Relaxed crystal structures

RbAlAs2S5 (C2), relaxed in r2SCAN+rVV10:
{"group": "C2", "cell": {"a": 7.142, "b": 10.515, "c": 6.856, "beta": 108.73}, "sites": [["Rb", "2a", 0, 0.52, 0], ["Al", "2b", 0, 0.1428, 0.5], ["As", "4c", 0.1039, 0.8571, 0.2853], ["S", "2a", 0, -0.0173, 0], ["S", "4c", 0.2545, 0.0248, 0.478], ["S", "4c", 0.359, 0.7625, 0.2143]]}

CsAlAs2S5 (C2), relaxed in r2SCAN+rVV10:
{"group": "C2", "cell": {"a": 7.196, "b": 10.619, "c": 6.859, "beta": 106.36}, "sites": [["Cs", "2a", 0, 0.52, 0], ["Al", "2b", 0, 0.1343, 0.5], ["As", "4c", 0.1088, 0.8465, 0.2884], ["S", "2a", 0, -0.0354, 0], ["S", "4c", 0.2495, 0.0183, 0.4622], ["S", "4c", 0.3665, 0.7534, 0.2203]]}

SiAs2S5 (C2), relaxed in r2SCAN+rVV10:
{"group": "C2", "cell": {"a": 7.118, "b": 9.634, "c": 7.534, "beta": 117.57}, "sites": [["Si", "2b", 0, 0.135, 0.5], ["As", "4c", 0.0743, 0.8561, 0.2563], ["S", "2a", 0, 0.0046, 0], ["S", "4c", 0.2526, 0.0189, 0.4997], ["S", "4c", 0.357, 0.7607, 0.2367]]}

BaMgAs2S5 (C2), relaxed in r2SCAN+rVV10:
{"group": "C2", "cell": {"a": 7.14, "b": 10.858, "c": 6.307, "beta": 104.03}, "sites": [["Ba", "2a", 0, 0.52, 0], ["Mg", "2b", 0, 0.1611, 0.5], ["As", "4c", 0.0997, 0.8695, 0.289], ["S", "2a", 0, -0.0003, 0], ["S", "4c", 0.2657, 0.0232, 0.484], ["S", "4c", 0.3247, 0.7679, 0.162]]}

CsAlAs2S5 (C2221), relaxed in r2SCAN+rVV10:
{"group": "C222_1", "cell": {"a": 9.058, "b": 13.087, "c": 9.171}, "sites": [["Cs", "4a", 0.2366, 0, 0], ["Al", "4b", 0, 0.7507, 0.25], ["As", "8c", 0.1444, 0.2852, 0.105], ["S", "4b", 0, 0.3865, 0.25], ["S", "8c", 0.0992, 0.3681, 0.8962], ["S", "8c", 0.1446, 0.1301, 0.648]]}

KAlAs2S5 (C2), relaxed in r2SCAN+rVV10:
{"group": "C2", "cell": {"a": 7.122, "b": 10.435, "c": 6.84, "beta": 110.68}, "sites": [["K", "2a", 0, 0.52, 0], ["Al", "2b", 0, 0.1496, 0.5], ["As", "4c", 0.102, 0.8659, 0.284], ["S", "2a", 0, -0.0031, 0], ["S", "4c", 0.2592, 0.0306, 0.4922], ["S", "4c", 0.3541, 0.7708, 0.2094]]}
